Relaxed surfaces of ZnAgCuI4 (I-4)

Miller indices refer to the conventional cell with roughly a = 6.1 Å, c = 12.4 Å. A slab's termination, or an adsorbate's site, needn't be the most stable one. Unless it was free, the lattice is the bulk crystal's, which may come from another functional.

A (001) slab with CO added as an adsorbate (Ag4CCu4I16OZn4), relaxed in r2SCAN with the first 19 atoms held:
30
Lattice="8.8557 0 0 0 8.8557 0 0 0 26.4838" pbc="T T F"
I 0.033 2.195 7.33
I 4.395 2.232 7.33
I 0.138 6.32 7.357
I 4.29 6.964 7.357
Cu 6.642 6.642 7.903
Ag 4.679 4.562 8.882
Ag 8.604 8.721 8.882
Zn 4.244 0.301 8.992
Zn 0.184 4.127 8.992
I 6.359 0.017 10.587
I 2.262 4.444 10.556
I 6.925 4.411 10.587
I 2.166 8.839 10.556
Cu 6.642 2.214 11.992
Cu 2.214 6.642 11.992
I 8.839 1.931 13.397
I 4.444 2.497 13.397
I 0.016 6.594 13.427
I 4.412 6.69 13.427
Ag 4.671 0.204 15.027
Zn 4.581 4.569 14.989
Zn 8.77 8.683 15.009
Ag 8.806 4.192 15.099
I 2.139 0.178 16.502
I 2.387 4.613 16.596
I 6.511 4.49 16.681
I 6.857 8.782 16.722
Cu 1.199 2.453 17.205
C 0.011 2.466 18.588
O 8.244 2.458 19.533
